Relaxed structures: Zn0.375Cd0.625Se/Hg0.375Cd0.4375Mg0.1875S0.375Se0.625 on InP(001)

Each layer is strained to the substrate's lattice, and an alloy is one quasirandom cell.

Bulk Hg0.375Cd0.4375Mg0.1875S0.375Se0.625, strained in its (001) plane (7 Cd, 6 Hg, 3 Mg, 6 S and 10 Se atoms), relaxed in r2SCAN+rVV10:
32
Lattice="8.3226 0 0 0 8.3226 0 0 0 12.3286" pbc="T T T"
Mg 4.146 4.162 0.649
Cd 8.321 4.221 0.743
Hg 4.155 8.318 0.74
Cd 8.32 8.258 0.844
Se 2.157 4.21 2.236
Se 6.154 4.184 2.22
S 2.095 8.287 2.28
S 6.217 8.279 2.269
Hg 2.109 2.045 3.763
Hg 6.215 2.027 3.758
Cd 2.176 6.296 3.848
Hg 6.166 6.269 3.871
Se 8.321 2.071 5.363
Se 0.022 6.248 5.361
Se 4.164 2.073 5.461
S 4.141 6.252 5.465
Mg 4.161 4.225 6.851
Mg 4.163 8.261 6.853
Hg 0.01 0.004 7.032
Cd 0.01 4.157 6.966
Se 6.168 4.223 8.449
Se 2.166 4.18 8.466
Se 2.203 8.295 8.499
Se 6.134 8.286 8.487
Hg 6.159 2.107 10.04
Cd 2.151 2.083 10.055
Cd 2.093 6.231 10.127
Cd 6.234 6.247 10.15
Se 0.003 2.049 11.582
S 4.14 2.122 11.638
S 4.159 6.188 11.618
S 0.007 6.271 11.573

A superlattice of the two layers (25 Cd, 10 Hg, 4 Mg, 9 S, 39 Se and 9 Zn atoms), relaxed in r2SCAN:
96
Lattice="8.3226 0 0 0 8.3226 0 0 0 36.5108" pbc="T T T"
Cd 4.161 0.001 0.818
Zn 8.321 0.053 0.825
Cd 8.321 4.126 0.812
Cd 4.16 4.167 0.794
Se 1.963 0.116 2.285
Se 6.358 0.115 2.283
Se 2.085 4.052 2.413
Se 6.234 4.054 2.41
Zn 2.044 2.046 3.813
Zn 6.276 2.047 3.809
Cd 2.03 6.285 3.796
Cd 6.29 6.286 3.796
Se 4.161 1.952 5.121
Se 8.321 2.077 5.241
Se 4.16 6.344 5.314
Se 8.321 6.236 5.443
Zn 4.16 0.035 6.666
Zn 8.321 0.041 6.674
Cd 4.16 4.094 6.681
Zn 8.321 4.111 6.685
Se 2.079 0.016 8.002
Se 6.24 0.016 8.002
Se 1.959 4.158 8.14
Se 6.361 4.158 8.14
Cd 2.027 2.036 9.676
Cd 6.293 2.036 9.676
Cd 2.029 6.299 9.686
Cd 6.291 6.299 9.687
Se 4.16 2.082 11.184
Se 4.16 6.243 11.242
Se 8.321 1.951 11.338
Se 8.321 6.375 11.394
Cd 4.16 0.033 12.818
Cd 4.16 4.13 12.815
Cd 8.321 4.137 12.801
Zn 8.32 0.035 12.852
Se 1.981 0.116 14.305
Se 6.339 0.116 14.307
Se 2.075 4.046 14.412
Se 6.246 4.047 14.412
Zn 2.051 2.048 15.833
Zn 6.271 2.049 15.834
Cd 2.061 6.278 15.801
Cd 6.26 6.278 15.803
Se 0 2.033 17.216
Se 4.16 2.091 17.152
Se 4.16 6.199 17.369
Se 0 6.281 17.409
Mg 4.152 4.09 18.767
Hg 4.157 0.06 18.874
Cd 0 4.103 18.858
Cd 8.321 0.047 18.991
Se 6.153 4.138 20.334
Se 2.165 4.163 20.344
S 2.101 0.005 20.417
S 6.214 8.32 20.41
Hg 2.124 2.049 21.94
Hg 6.199 2.031 21.937
Cd 2.173 6.286 21.923
Hg 6.176 6.263 21.949
Se 8.321 2.075 23.51
Se 0.026 6.245 23.452
S 4.141 6.248 23.547
Se 4.163 2.077 23.638
Mg 4.155 4.257 24.968
Mg 4.163 8.231 24.966
Cd 0.008 4.175 25.083
Hg 0.01 8.312 25.147
Se 2.169 4.184 26.572
Se 6.159 4.228 26.554
Se 2.21 8.289 26.607
Se 6.129 8.279 26.595
Hg 6.148 2.109 28.14
Cd 2.165 2.085 28.158
Cd 2.107 6.227 28.233
Cd 6.222 6.242 28.256
S 0.008 6.265 29.648
Se 0.004 2.056 29.668
S 4.159 6.17 29.739
S 4.142 2.135 29.764
Mg 4.155 4.164 31.125
Cd 0.004 4.229 31.154
Hg 4.155 8.312 31.171
Cd 8.321 8.25 31.233
Se 2.136 4.234 32.682
Se 6.188 4.213 32.667
S 2.077 8.258 32.685
S 6.237 8.253 32.672
Hg 2.049 2.029 34.137
Hg 6.276 2.013 34.131
Cd 2.134 6.312 34.316
Hg 6.204 6.289 34.338
Se 4.164 2.074 35.727
Se 8.32 1.965 35.818
S 4.145 6.255 35.862
Se 0.02 6.369 35.923
